Relaxed structures from a DFT study of the aqueous equilibrium [Sn(H2O)5]²⁺ + C2H3O2⁻ ⇌ [Sn(C2H3O2)(H2O)3]⁺ + 2 H2O; ligand, in any protonation state: acetate

They can include metastable forms and fragments. Learned potentials proposed many of the starting structures.

A dissolved species (2 C, 9 H, 5 O and 1 Sn atoms, charge +1, singlet), relaxed in B3LYP-D4 in a continuum of water:
17
pbc="F F F"
Sn -1.008 -0.982 0.932
O -0.722 -1.09 -1.674
C 0.058 -0.123 -1.507
C 0.765 0.55 -2.65
O 0.269 0.331 -0.317
H 0.557 0.041 -3.598
H 0.43 1.597 -2.707
H 1.848 0.562 -2.455
O -2.444 0.982 0.48
O -0.027 0.5 2.526
O 1.198 -2.101 0.978
H -3.183 1.083 1.102
H 0.852 0.84 2.282
H 1.957 -1.495 0.934
H -1.976 1.835 0.494
H 1.351 -2.652 1.763
H 0.076 0.122 3.416

A dissolved species (2 C, 11 H, 6 O and 1 Sn atoms, charge +1, singlet), relaxed in B3LYP-D4 in a continuum of water:
20
pbc="F F F"
Sn 0.926 -1.238 0.187
O -1.205 -0.675 0.553
C -1.922 0.324 0.174
C -3.358 0.32 0.633
O -1.482 1.263 -0.532
H -3.383 0.361 1.734
H -3.836 -0.624 0.331
H -3.912 1.172 0.221
O 1.16 0.278 2.129
O 0.998 0.76 -0.929
O -0.069 -1.692 -2.15
O 3.525 -0.283 0.299
H 0.316 -2.483 -2.561
H 0.55 1.035 2.107
H 4.162 -1.014 0.253
H 1.576 1.415 -0.504
H 2.053 0.666 2.129
H 0.115 -0.97 -2.775
H 0.041 1.103 -0.84
H 3.746 0.281 -0.459

A dissolved species (2 C, 7 H, 4 O and 1 Sn atoms, charge +1, singlet), relaxed in B3LYP-D4 in a continuum of water:
14
pbc="F F F"
Sn -0.858 0.445 1.634
O 1.399 -0.464 1.039
C 0.83 -1.092 0.11
C 1.56 -2.052 -0.779
O -0.435 -0.914 -0.076
H 1.175 -3.067 -0.592
H 2.639 -2.025 -0.587
H 1.351 -1.81 -1.832
O -2.668 0.894 0.18
O 0.058 2.126 0.334
H -2.447 1.035 -0.758
H -0.38 2.992 0.412
H 1.007 2.288 0.478
H -3.231 1.645 0.437

A dissolved species (2 C, 9 H, 5 O and 1 Sn atoms, charge +1, singlet), relaxed in B3LYP-D4 in a continuum of water:
17
pbc="F F F"
Sn -0.323 1.784 0.777
O 1.543 0.426 -0.067
C 1.543 -0.453 -0.951
C 2.724 -1.347 -1.168
O 0.515 -0.67 -1.721
H 3.629 -0.903 -0.737
H 2.52 -2.305 -0.66
H 2.86 -1.557 -2.238
O -1.154 1.032 -1.011
O -0.614 -0.334 1.803
O -2.733 1.888 1.412
H -2.097 0.805 -0.975
H -1.471 -0.435 2.253
H -3.247 1.085 1.221
H -0.551 -1.085 1.187
H -2.879 2.07 2.356
H -0.267 0 -1.48

A dissolved species with 12 outer waters (2 C, 33 H, 17 O and 1 Sn atoms, charge +1, singlet), relaxed in B3LYP-D4 in a continuum of water:
53
pbc="F F F"
Sn -1.766 -0.754 0.161
O -1.866 -1.792 -2.668
C -0.967 -0.938 -2.711
C -0.117 -0.708 -3.933
O -0.685 -0.193 -1.681
H -0.499 -1.272 -4.792
H -0.078 0.366 -4.167
H 0.911 -1.034 -3.708
O -2.772 1.349 -0.372
O -0.18 0.582 1.2
O 0.221 -2.333 0.087
H -3.375 1.625 0.366
H 0.489 0.91 0.527
H 1.07 -1.83 0.074
H -2.175 2.13 -0.518
H 0.265 -2.833 0.941
H 0.352 0.059 1.867
O 1.252 3.797 -1.503
H 1.77 4.422 -0.974
H 0.335 3.833 -1.127
O 1.478 1.168 -0.81
H 1.506 2.122 -1.072
H 0.796 0.744 -1.38
O -2.97 5.671 -1.121
H -2.971 6.402 -0.483
H -3.894 5.375 -1.151
O -4.419 2.068 1.682
H -4.149 1.684 2.531
H -4.441 3.024 1.842
O 2.695 -1.003 0.362
H 2.446 -0.876 1.301
H 2.445 -0.165 -0.086
O 2.83 -4.911 1.764
H 3.596 -4.847 2.354
H 3.1 -4.436 0.933
O -1.044 3.038 2.222
H -0.771 2.128 1.968
H -1.963 2.943 2.517
O 1.357 -0.87 2.836
H 1.567 -0.593 3.741
H 1.091 -1.822 2.883
O 0.672 -3.486 2.515
H 0.053 -4.021 3.033
H 1.462 -4.063 2.325
O 1.051 -3.956 -2.001
H 0.603 -3.435 -1.295
H 0.659 -4.84 -1.949
O 3.423 -3.553 -0.53
H 3.238 -2.627 -0.26
H 2.665 -3.783 -1.114
O -1.256 3.61 -0.471
H -1.171 3.57 0.512
H -1.869 4.359 -0.663

A dissolved species with 12 outer waters (2 C, 33 H, 17 O and 1 Sn atoms, charge +1, singlet), relaxed in B3LYP-D4 in a continuum of water:
53
pbc="F F F"
Sn 0.371 2.303 0.487
O 2.14 1.097 -0.486
C 2.163 -0.018 -1.113
C 3.504 -0.668 -1.319
O 1.113 -0.571 -1.545
H 4.167 0.03 -1.853
H 3.961 -0.864 -0.336
H 3.413 -1.604 -1.882
O -0.702 1.248 -1.162
O 0.274 0.384 1.675
O -2.072 2.308 1.35
H -1.668 1 -0.992
H -0.352 0.446 2.452
H -2.643 1.868 0.682
H 1.165 0.039 2.014
H -2.107 1.728 2.143
H -0.16 0.424 -1.359
O -3.511 -1.743 0.003
H -2.59 -1.883 0.341
H -4.084 -1.878 0.773
O -1.211 1.48 -3.984
H -0.971 1.65 -3.052
H -0.742 0.635 -4.178
O -0.962 -2.055 0.914
H -0.412 -2.57 0.277
H -0.502 -1.197 1.028
O 4.385 2.401 0.351
H 4.248 3.338 0.144
H 3.596 1.936 -0.019
O -2.29 -2.108 3.325
H -1.767 -2.278 2.508
H -1.872 -2.647 4.014
O 0.302 -0.865 -4.227
H -0.22 -1.68 -4.284
H 0.661 -0.861 -3.315
O -3.886 1.218 -3.37
H -2.951 1.255 -3.693
H -4.269 0.433 -3.789
O 0.667 -3.228 -0.974
H 0.193 -3.662 -1.7
H 0.903 -2.336 -1.319
O -3.243 0.849 -0.726
H -3.421 -0.094 -0.472
H -3.595 0.97 -1.642
O 2.583 -0.508 2.479
H 3.142 0.28 2.717
H 2.528 -1.043 3.286
O 4.083 1.693 2.963
H 3.568 2.377 3.418
H 4.213 2.037 2.042
O -1.672 0.532 3.481
H -1.957 -0.419 3.53
H -1.514 0.819 4.393
